Relaxed structures: amorphous As28Ge5Se67

A learned potential made each cell by melting and quenching, and DFT then relaxed it at 0 K.

A cell of the glass, with its volume free (As28Ge5Se67), relaxed in r2SCAN+rVV10:
100
Lattice="14.3543 0 0 0 14.3543 0 0 0 14.3543" pbc="T T T"
As 1.944 2.093 0.033
Se 4.409 7.219 0.118
Se 12.976 1.667 0.29
As 6.481 13.918 0.381
Se 11.737 4.837 0.564
Se 3.84 9.449 0.585
Se 7.32 11.599 0.567
Se 12.696 12.137 0.595
Se 4.109 13.287 0.558
Se 9.863 8.875 0.727
As 0.984 7.41 0.85
As 14.195 14.028 0.986
Se 1.54 4.077 1.384
As 11.742 7.752 2.021
Se 10.782 12.191 1.953
Se 6.89 5.839 2.343
Se 1.862 12.156 2.468
Se 6.602 0.3 2.601
Se 9.011 3.08 2.807
Ge 10.903 4.526 2.793
Se 14.224 6.363 2.878
As 4.174 13.471 2.942
As 4.348 3.949 3.033
Se 13.839 0.051 3.316
As 11.719 1.225 3.281
Se 2.443 2.559 3.35
Se 12.415 9.684 3.361
As 5.471 7.376 3.549
Se 5.093 11.246 3.491
Se 12.732 3.35 3.734
Se 10.479 6.615 3.835
As 7.749 4.596 4.234
Se 3.642 5.991 4.243
Se 8.213 10.037 4.178
Ge 14.065 8.256 4.308
Se 1.867 9.24 4.558
As 0.973 11.553 4.567
Se 5.87 3.122 4.775
As 6.895 11.976 4.818
Se 11.319 0.324 5.531
Se 6.604 7.457 5.749
As 8.157 0.508 5.851
Se 9.644 9.971 6.022
Se 2.563 12.731 6.017
Se 1.386 4.596 6.265
Se 13.171 7.541 6.396
As 2.324 2.384 6.503
Se 5.87 0.323 6.84
Se 8.608 2.715 6.799
Se 0.274 1.171 6.875
Ge 10.873 2.174 6.997
Se 6.167 11.06 7.049
As 5.607 5.711 7.082
Se 12.206 4.084 7.246
As 0.82 8.281 7.488
As 2.733 10.941 7.58
Se 8.997 13.446 7.635
Se 9.481 6.835 7.747
As 8.056 9.252 7.736
Se 0.368 10.587 8.039
Ge 2.4 5.095 8.362
Se 3.923 6.926 8.397
As 6.737 13.081 8.395
As 13.567 2.569 8.577
Se 7.586 5.532 8.552
Se 3.312 2.964 8.75
Se 11.641 1.11 8.992
As 11.402 9.552 9.223
Se 11.193 7.113 9.371
Se 3.476 12.039 9.615
Se 9.12 10.17 9.711
Se 0.321 7.763 9.815
Se 0.25 13.907 9.807
Se 2.58 14.192 9.841
Se 7.363 2.442 9.996
Se 0.667 5.433 9.977
As 5.59 3.685 11.055
Se 6.048 7.468 11.194
Se 12.278 10.139 11.428
Se 10.443 4.399 11.647
Se 3.051 9.147 11.57
Ge 8.908 2.547 11.816
Se 10.089 0.488 11.941
Se 13.795 13.521 11.991
As 3.827 6.959 12.102
Se 1.169 2.58 12.171
As 13.327 1.561 12.278
Se 4.966 1.748 12.29
As 12.648 7.961 12.382
Se 6.684 9.264 12.583
Se 6.813 4.907 12.809
As 4.584 10.455 12.888
Se 10.183 7.755 13.047
Se 0.772 5.646 13.69
As 9.69 5.309 13.763
Se 7.815 2.96 13.877
Se 4.089 3.074 14.046
Se 9.66 0.185 14.247
As 9.55 12.121 14.206
Se 13.654 8.994 14.269

A cell of the glass, with its volume free (As28Ge5Se67), relaxed in r2SCAN+rVV10:
100
Lattice="14.2671 0 0 0 14.2671 0 0 0 14.2671" pbc="T T T"
Se 9.481 9.04 0
Se 2.799 5.221 0.052
Se 10.944 13.634 0.227
Ge 8.094 3.383 0.654
As 6.683 6.726 0.708
As 8.519 11.192 0.724
As 13.358 13.62 0.663
Se 2.379 12.935 1.009
Se 6.128 10.922 1.052
Se 5.945 13.251 1.202
Se 6.068 4.453 1.344
Ge 1.143 10.929 1.264
As 0.963 4.472 1.393
Se 4.733 7.839 1.583
Se 10.749 8.128 1.767
Se 12.805 1.147 2.194
As 9.806 5.919 2.228
Se 13.356 11.714 2.158
Se 2.135 2.539 2.268
Se 9.474 2.461 2.404
As 0.273 7.853 2.401
Se 11.971 4.898 2.522
Se 2.055 9.441 2.865
Se 8.494 0.416 3.177
Se 1.439 5.936 3.266
As 0.321 1.836 3.671
Se 9.698 11.54 3.741
Se 7.751 8.429 3.847
As 5.435 7.709 3.912
Se 5.662 2.411 4.116
Se 13.194 8.427 4.325
As 10.469 13.769 4.266
Se 1.441 14.16 4.521
Se 11.601 3.875 4.644
Se 6.049 13.244 4.823
As 6.323 4.585 4.96
Se 4.726 9.739 5.013
As 7.109 9.888 5.728
Se 10.3 10.247 5.704
Se 12.998 12.243 5.73
Se 4.183 5.401 5.782
As 6.566 1.11 5.92
Se 12.981 5.119 6.037
Se 0.488 7.919 6.01
Se 0.875 4.023 6.327
As 14.214 14.238 6.426
Se 9.718 13.83 6.605
As 1.043 10.183 6.695
As 4.587 12.774 6.66
Se 6.985 3.972 7.224
As 11.091 12.007 7.239
Se 4.517 0.828 7.267
Se 7.114 8.258 7.536
Se 9.994 6.308 7.584
As 4.626 4.067 7.791
Se 3.004 9.614 8.037
Se 1.615 13.371 7.953
Se 10.303 2.967 8.108
Se 6.465 12.015 8.104
Se 10.799 8.425 8.232
As 2.384 6.514 8.519
Se 1.251 4.328 8.603
As 11.601 4.921 8.739
Se 13.934 10.264 8.678
As 8.654 9.394 8.975
Se 13.484 1.815 9.266
Se 4.519 5.834 9.439
Ge 1.092 0.437 9.836
Se 7.465 1.105 9.833
As 1.625 9.749 10.015
Se 5.499 11.697 10.225
As 9.323 2.686 10.342
Se 3.138 1.394 10.546
Se 7.637 4.437 10.641
Se 1.46 7.346 10.556
Se 4.929 9.431 10.601
Se 10.673 13.945 10.577
Se 8.398 7.773 10.712
Se 10.847 5.152 11.053
Ge 12.648 0.805 11.249
As 6.396 2.537 11.436
Se 0.13 13.506 11.642
Se 12.098 10.801 11.692
As 13.065 4.382 11.753
As 6.718 8.787 12.124
Se 2.289 4.098 12.33
Se 12.265 7.713 12.327
Ge 10.602 12.478 12.455
Se 8.347 11.77 12.629
Se 5.708 6.682 12.75
As 2.344 1.716 12.834
Se 12.349 2.408 12.998
Se 3.227 12.508 13.107
Se 7.946 1.72 13.237
As 5.271 13.804 13.223
Se 0.889 9.768 13.478
Se 13.174 5.916 13.645
As 12.731 9.612 13.709
Se 4.454 1.678 14.023
Se 9.55 5.14 14.205

A cell of the glass, with its volume free (As28Ge5Se67), relaxed in r2SCAN+rVV10:
100
Lattice="14.4517 0 0 0 14.4517 0 0 0 14.4517" pbc="T T T"
As 1.191 8.945 0.019
As 11.382 13.899 0.109
Se 1.529 6.533 0.248
As 12.958 4.692 0.27
As 3.987 11.529 0.336
As 8.034 12.403 0.511
As 1.429 14.164 0.464
Se 4.834 5.344 1.138
Se 11.554 9.222 1.109
Se 1.729 11.864 1.148
Se 12.759 12.257 1.243
Se 9.196 9.56 1.375
Se 7.763 2.809 1.791
Ge 6.319 0.925 1.913
Se 14.133 3.259 1.899
Se 13.923 14.223 1.917
Se 9.839 14.412 1.946
Se 4.033 1.667 1.976
Se 0.392 9.008 2.381
Se 7.566 6.342 2.675
As 1.398 6.851 2.682
As 6.234 4.352 2.865
Se 11.479 6.172 2.932
Se 12.263 2.469 3.069
Se 3.637 7.681 3.245
As 4.647 12.793 3.482
As 11.093 13.445 3.807
Se 6.747 13.942 3.792
Se 5.439 10.553 3.894
Se 10.005 11.289 4.034
As 3.102 9.859 4.063
As 3.95 2.162 4.417
Ge 12.051 4.417 4.424
Se 10.45 7.601 4.464
Se 1.605 13.835 4.509
Se 3.134 4.423 4.839
As 8.458 6.3 4.887
Se 1.655 1.676 5.018
Se 9.892 0.412 5.346
Se 14.149 4.745 5.486
Se 4.955 5.723 5.584
Se 7.319 8.298 5.585
Se 3.502 13.002 5.62
As 10.974 10.705 6.187
Se 12.567 12.551 6.349
Se 10.698 4.162 6.385
Se 2.844 9.593 6.538
As 1.572 7.565 6.592
Se 6.377 2.467 6.71
Ge 12.872 3.823 7.279
As 10.791 13.868 7.379
Se 13.379 1.505 7.471
Se 13.87 8.282 7.452
As 5.275 4.42 7.61
Se 9.505 11.802 7.726
Ge 7.187 7.726 7.878
As 5.082 0.997 8.178
Se 6.865 13.734 8.213
As 1.36 4.518 8.313
Se 7.373 5.406 8.305
Se 0.525 12.724 8.496
Se 2.491 6.62 8.67
Se 5.284 8.857 8.706
Se 9.199 8.407 9.007
Se 13.565 4.901 9.254
As 0.131 9.472 9.42
Se 2.401 13.253 9.837
As 13.587 1.364 9.896
Se 13.207 13.418 9.887
As 7.961 1.921 10.014
Se 2.328 3.199 10.026
Se 12.369 10.106 10.122
Se 5.554 2.145 10.192
Se 7.863 13.971 10.328
Se 8.082 9.889 10.489
Se 11.349 1.488 10.816
Se 10.658 5.287 10.83
Se 6.191 8.561 10.889
Se 0.23 7.947 11.428
As 8.395 5.028 11.688
As 2.551 4.805 11.828
As 1.72 12.172 11.876
Ge 11.661 3.51 12.047
Se 4.921 5.23 12.047
Se 8.278 2.656 12.297
As 13.232 9.597 12.391
Se 13.916 3.979 12.613
Se 3.847 12.849 12.749
Se 0.265 13.906 12.829
Se 9.767 12.623 13.29
Se 6.858 10.921 13.373
Se 2.619 3.093 13.529
As 8.665 9.296 13.476
Se 11.835 7.982 13.584
Se 7.071 7.508 13.787
As 4.963 3.643 13.918
Se 8.623 5.724 13.99
Se 10.938 3.363 14.302
Se 3.591 9.195 14.312
Se 6.566 14.279 14.269

A cell of the glass, with its volume free (As28Ge5Se67), relaxed in r2SCAN+rVV10:
100
Lattice="14.3746 0 0 0 14.3746 0 0 0 14.3746" pbc="T T T"
Se 13.971 4.86 0.005
Se 1.175 11.509 0.014
As 2.82 4.637 0.57
Se 5.13 14.086 0.617
Se 14.02 1.412 0.72
Se 7.732 8.96 0.773
Se 8.099 5.575 0.914
As 10.854 10.685 1.205
Se 8.875 14.022 1.239
Se 12.761 9.21 1.349
Se 4.458 10.719 1.317
Se 4.972 3.806 1.406
As 6.964 1.097 1.462
Se 1.869 8.145 1.726
Se 12.195 12.671 1.694
Ge 14.059 11.172 1.756
As 13.988 3.519 1.992
Se 11.214 5.745 2.337
Se 1.951 3.583 2.576
As 4.686 12.786 2.594
Se 2.519 13.918 2.699
Se 11.296 1.855 2.947
Se 5.133 7.435 2.944
As 3.56 9.286 3.051
Se 10.05 10.008 3.395
Se 13.129 6.633 3.485
Se 8.04 11.239 3.507
Se 8.856 13.432 3.531
Se 9.358 2.885 3.606
Se 0.517 10.859 3.96
Se 9.809 5.221 4.121
As 1.366 13.039 4.613
As 12.741 1.644 4.948
As 6.498 2.748 4.853
Se 4.225 3.463 5.027
Se 5.796 0.435 5.074
Se 4.551 6.732 5.113
Se 2.184 6.778 5.346
Se 13.399 5.235 5.368
As 1.345 4.487 5.559
Se 3.467 12.365 5.629
Se 12.38 13.717 5.73
As 3.62 1.239 5.772
Se 11.177 8.266 6.199
Se 11.05 10.621 6.382
Se 11.295 2.625 6.561
Se 7.645 7.278 6.574
Se 7.499 3.172 7.047
Se 4.439 9.831 7.014
Ge 11.122 0.42 7.425
Se 0.794 10.277 7.359
Se 9.076 13.57 7.357
As 2.849 11.434 7.8
Se 0.917 4.131 7.91
As 9.588 7.809 7.945
Se 3.955 1.51 8.176
Se 4.371 5.385 8.181
Se 10.652 5.643 8.206
Ge 5.505 3.295 8.375
Ge 6.167 6.916 8.418
Se 11.664 10.88 8.64
As 14.25 6.188 8.734
As 13.913 11.829 8.759
As 7.487 0.23 8.854
Se 5.033 8.902 9.124
Se 12.128 0.7 9.511
Se 6.334 12.399 9.455
Se 1.748 7.364 9.644
As 8.263 4.364 9.873
Se 7.455 6.609 10.367
As 7.866 10.551 10.409
Ge 11.194 5.819 10.528
Se 6.273 3.136 10.633
Se 13.399 4.944 10.666
Se 8.706 0.782 10.799
Se 0.008 10.526 10.752
As 10.638 13.646 10.773
Se 11.025 8.075 11.332
Se 0.616 14.301 11.479
Se 4.303 0.71 11.575
Se 9.748 4.369 11.797
As 5.556 13.074 11.794
As 1.753 6.384 11.866
Se 6.21 9.64 11.87
Se 3.53 11.812 11.936
Se 12.616 11.377 12.008
Se 9.096 11.325 12.336
Se 3.831 7.119 12.746
Se 11.373 0.265 12.823
As 2.562 13.88 12.853
Se 0.361 8.063 13.011
As 0.093 2.785 13.13
Se 2.507 2.948 13.191
As 13.473 13.356 13.207
As 8.337 7.241 13.58
Se 10.769 7.469 13.577
Se 7.511 2.19 13.783
As 7.175 10.842 13.79
As 2.359 9.04 13.915
As 6.435 4.374 13.98

A cell of the glass, with its volume free (As28Ge5Se67), relaxed in r2SCAN+rVV10:
100
Lattice="14.3715 0 0 0 14.3715 0 0 0 14.3715" pbc="T T T"
Se 2.284 3.171 0.174
Se 2.517 7.153 0.156
As 11.617 9.553 0.498
Se 13.52 0.796 0.605
Se 6.501 6.961 0.632
Se 3.145 13.939 0.605
As 6.599 0.08 0.815
Se 9.01 0.281 1.007
Se 3.406 10.346 1.056
Se 13.878 9.253 1.222
Se 13.486 4.598 1.563
Se 4.905 6.242 2.097
As 8.942 11.198 2.175
As 1.156 3.478 2.285
Se 7.981 4.053 2.366
Se 6.725 10.247 2.518
As 3.544 12.337 2.483
Se 9.507 5.812 2.553
Se 10.451 9.342 2.61
Se 0.02 1.377 2.7
Se 1.25 11.897 3.095
Se 1.084 6.826 3.211
As 13.248 7.844 3.187
Se 6.132 4.698 3.595
Se 7.369 1.032 4.053
Se 9.409 12.218 4.285
Se 10.753 2.913 4.625
Se 3.99 10.041 4.775
As 7.182 13.095 4.834
Se 12.908 13.099 4.834
As 10.12 5.223 4.878
Se 13.803 9.504 4.894
As 6.39 10.193 4.915
As 0.928 13.457 4.88
Se 3.278 5.336 5.308
Se 12.266 6.066 5.308
Se 0.282 3.566 5.445
As 0.895 5.924 5.442
Se 6.861 7.889 5.473
Se 4.26 13.951 5.55
As 2.668 3.027 5.595
As 9.025 1.631 5.71
Se 9.136 8.39 5.671
Se 12.482 0.496 6.3
Se 7.273 3.173 6.364
Ge 3.634 11.883 6.353
As 12.573 8.644 6.767
Se 1.284 11.939 6.78
Se 1.992 8.427 7.022
Se 7.958 13.184 7.117
Se 11.301 10.686 7.334
Se 8.477 4.709 7.702
As 9.219 9.599 7.805
As 1.921 0.773 7.98
Se 2.874 2.984 8.011
Se 5.466 6.526 8.147
Se 4.917 11.351 8.283
As 5.818 13.619 8.251
Se 0.091 8.833 8.379
As 12.976 13.713 8.374
Se 3.631 7.979 8.761
As 9.486 2.848 8.901
Se 11.774 3.565 8.953
Se 10.009 7.659 9.025
Se 14.271 1.157 9.311
Se 10.843 14.038 9.504
Se 3.247 0.152 9.903
Se 5.352 4.968 9.874
Se 13.55 6.16 9.896
As 2.033 12.458 10.282
Se 7.109 13.439 10.348
Ge 10.514 8.817 11.037
Se 9.384 10.931 10.995
As 11.452 12.237 11.005
Se 8.593 3.249 11.104
As 12.075 4.649 11.079
Se 1.575 8.83 11.296
As 6.698 6.394 11.359
Se 12.773 9.464 11.392
Se 2.639 5.107 11.573
Se 5.221 8.282 11.634
Se 3.657 11.489 11.801
Se 0.428 13.496 11.844
As 14.04 7.456 11.888
As 5.483 13.91 12.091
As 10.367 2.039 12.188
Se 13.761 3.201 12.158
Ge 3.145 7.307 12.279
Se 9.653 7.333 12.719
As 9.187 14.343 13.015
Se 11.351 13.248 13.184
Se 6.383 1.537 13.279
Se 6.473 5.158 13.425
Se 0.25 11.785 13.477
As 1.266 5.14 13.607
Se 6.47 12.471 13.76
Ge 2.57 11.922 13.894
Se 11.512 7.246 14.139
Se 10.447 3.434 14.155
Ge 12.762 2.986 14.35

A cell of the glass, with its volume free (As28Ge5Se67), relaxed in r2SCAN+rVV10:
100
Lattice="14.2272 0 0 0 14.2272 0 0 0 14.2272" pbc="T T T"
As 5.024 11.721 0.102
Se 7.608 3.24 0.293
Se 13.318 1.791 0.407
Se 1.532 4.514 0.557
Se 4.216 2.444 0.679
Se 4.653 6.146 0.8
Se 6.398 9.893 0.902
Se 10.83 6.768 1.035
Se 12.041 4.732 1.093
Se 13.06 9.933 1.1
Se 0.84 12.706 1.068
As 11.003 11.191 1.253
Se 1.644 8.161 1.741
Se 9.414 0.223 2.233
Ge 8.267 2.317 2.371
As 12.106 8.19 2.505
Se 2.316 11.673 2.57
Se 7.167 6.166 2.972
Se 10.256 9.651 3.001
Se 7.787 13.001 3.119
Se 6.403 9.864 3.237
Se 3.627 13.525 3.193
Se 9.898 3.751 3.313
Se 0.956 1.744 3.442
Se 6.32 2.074 3.716
Se 12.906 12.806 3.656
As 12.863 1.003 3.799
Se 14.066 5.483 3.797
As 5.406 7.703 3.766
As 1.558 7.128 3.93
Se 2.353 0.415 4.816
Se 0.378 9.071 4.811
As 6.899 0.106 4.908
Se 3.213 4.117 5.029
Ge 7.996 6.378 5.143
Se 3.778 9.979 5.237
Se 10.222 7.169 5.319
As 0.82 4.11 5.533
Ge 9.547 3.246 5.61
Se 9.157 0.763 5.84
Ge 12.21 12.83 5.939
Se 6.413 7.918 5.975
Se 12.668 0.922 6.272
Se 7.72 4.446 6.541
As 3.543 5.99 6.545
As 5.314 11.374 6.474
Se 10.091 12.011 6.548
Se 11.574 3.938 6.604
Se 1.938 9.212 6.563
Se 13.793 11.521 7.114
Se 1.241 5.89 7.254
Se 3.774 12.994 7.314
As 10.506 6.01 7.427
As 11.028 9.872 7.694
Se 12.586 7.173 7.768
Ge 8.146 0.771 8.138
Se 5.981 1.699 8.16
Se 1.897 2.564 8.167
Se 8.96 8.634 8.293
Se 4.599 4.947 8.471
Se 7.586 12.75 8.543
Se 5.672 10.266 8.63
Se 3.911 8.735 8.889
As 0.957 0.515 9.013
As 5.323 13.722 9.089
Se 9.907 1.842 9.25
As 0.118 3.787 9.262
As 5.53 6.961 9.417
As 13.189 12.099 9.38
Se 11.325 10.623 9.916
Se 12.503 6.762 10.133
Se 0.784 10.693 10.098
Se 8.11 4.988 10.329
Se 13.637 1.688 10.387
Se 2.82 14.136 10.501
Se 8.445 8.649 10.602
Se 1.493 4.816 10.948
As 0.516 7.039 10.953
As 8.9 2.83 11.254
Se 4.535 7.146 11.617
Se 5.812 1.68 11.729
As 3.36 1.954 11.652
As 9.284 6.593 11.71
Se 9.279 13.605 11.838
Se 11.09 3.46 11.968
Se 14.167 10.437 12.301
Se 6.465 11.599 12.362
Se 11.431 13.916 12.735
As 5.826 5.614 12.938
Se 13.538 7.003 13.048
As 1.545 12.119 13.024
Se 3.242 10.457 13.32
As 13.675 4.583 13.499
Se 7.739 7.022 13.515
Se 9.959 10.352 13.468
As 8.423 12.218 13.631
Se 2.823 0.958 13.783
As 11.116 1.786 13.89
As 6.173 1.301 14.099
As 2.404 6.649 14.211
